Relaxed crystal structures

Nb2Co12P7 (P-6), relaxed in r2SCAN:
{"group": "P-6", "cell": {"a": 8.804, "c": 3.498}, "sites": [["Nb", "1a", 0, 0, 0], ["Nb", "1d", "1/3", "2/3", 0.5], ["Co", "3j", 0.1013, 0.3981, 0], ["Co", "3j", 0.3895, 0.2132, 0], ["Co", "3k", 0.0541, 0.7721, 0.5], ["Co", "3k", 0.5366, 0.1047, 0.5], ["P", "1e", "2/3", "1/3", 0], ["P", "3j", 0.081, 0.6296, 0], ["P", "3k", 0.2561, 0.0437, 0.5]]}

NbCo4Zn4 (I4/mmm), relaxed in r2SCAN:
{"group": "I4/mmm", "cell": {"a": 8.565, "c": 3.171}, "sites": [["Nb", "2a", 0, 0, 0], ["Co", "8h", 0.3288, 0.3288, 0], ["Zn", "8i", 0.3266, 0, 0]]}

Co4NbTe4 (I4/m), relaxed in r2SCAN:
{"group": "I4/m", "cell": {"a": 9.663, "c": 4.006}, "sites": [["Nb", "2a", 0, 0, 0], ["Co", "8h", 0.5858, 0.6644, 0], ["Te", "8h", 0.2758, 0.0829, 0]]}

Co4NbTe4 (I4/m), no spin, relaxed in r2SCAN:
{"group": "I4/m", "cell": {"a": 9.67, "c": 3.658}, "sites": [["Nb", "2a", 0, 0, 0], ["Co", "8h", 0.5873, 0.676, 0], ["Te", "8h", 0.2713, 0.0897, 0]]}

Co6NbTe4 (P4/mmm), relaxed in r2SCAN:
{"group": "P4/mmm", "cell": {"a": 7.664, "c": 3.691}, "sites": [["Nb", "1a", 0, 0, 0], ["Co", "4m", 0.2448, 0, 0.5], ["Co", "2f", 0, 0.5, 0], ["Te", "4j", 0.2631, 0.2631, 0]]}

Co6NbTe3 (P21/m), relaxed in r2SCAN:
{"group": "P2_1/m", "cell": {"a": 9.661, "b": 4.084, "c": 10.244, "beta": 115.08}, "sites": [["Co", "2e", 0.0015, 0.25, 0.0535], ["Co", "2e", 0.1895, 0.25, 0.6102], ["Co", "2e", 0.277, 0.25, 0.9007], ["Co", "2e", 0.54, 0.25, 0.0683], ["Co", "2e", 0.9283, 0.25, 0.5433], ["Co", "2e", 0.9932, 0.25, 0.8092], ["Nb", "2e", 0.8719, 0.25, 0.2601], ["Te", "2e", 0.1905, 0.25, 0.3304], ["Te", "2e", 0.6204, 0.25, 0.3399], ["Te", "2e", 0.7083, 0.25, 0.9387]]}

NbCo4P2 (P42/mnm), relaxed in r2SCAN:
{"group": "P4_2/mnm", "cell": {"a": 6.751, "c": 3.542}, "sites": [["Nb", "2b", 0, 0, 0.5], ["Co", "8i", 0.0822, 0.3387, 0], ["P", "4g", 0.2205, 0.7795, 0]]}

NbMn2Co4Bi4 (P4/mmm), relaxed in r2SCAN:
{"group": "P4/mmm", "cell": {"a": 8.353, "c": 3.196}, "sites": [["Nb", "1a", 0, 0, 0], ["Co", "4m", 0.2378, 0, 0.5], ["Mn", "2f", 0, 0.5, 0], ["Bi", "4j", 0.2675, 0.2675, 0]]}

NbMn2Co4Sb4 (P4/mmm), relaxed in r2SCAN:
{"group": "P4/mmm", "cell": {"a": 8.253, "c": 3.118}, "sites": [["Nb", "1a", 0, 0, 0], ["Co", "4m", 0.2408, 0, 0.5], ["Mn", "2f", 0, 0.5, 0], ["Sb", "4j", 0.2617, 0.2617, 0]]}

NbMn2Co4Sn4 (P4/mmm), relaxed in r2SCAN:
{"group": "P4/mmm", "cell": {"a": 8.153, "c": 3.094}, "sites": [["Nb", "1a", 0, 0, 0], ["Co", "4m", 0.2457, 0, 0.5], ["Mn", "2f", 0, 0.5, 0], ["Sn", "4j", 0.2725, 0.2725, 0]]}

Nb2MnCo5B2 (P4/mbm), relaxed in r2SCAN:
{"group": "P4/mbm", "cell": {"a": 8.699, "c": 2.898}, "sites": [["Nb", "4g", 0.3227, 0.8227, 0], ["Mn", "2a", 0, 0, 0], ["Co", "8j", 0.2194, 0.0669, 0.5], ["Co", "2c", 0, 0.5, 0.5], ["B", "4g", 0.121, 0.621, 0]]}
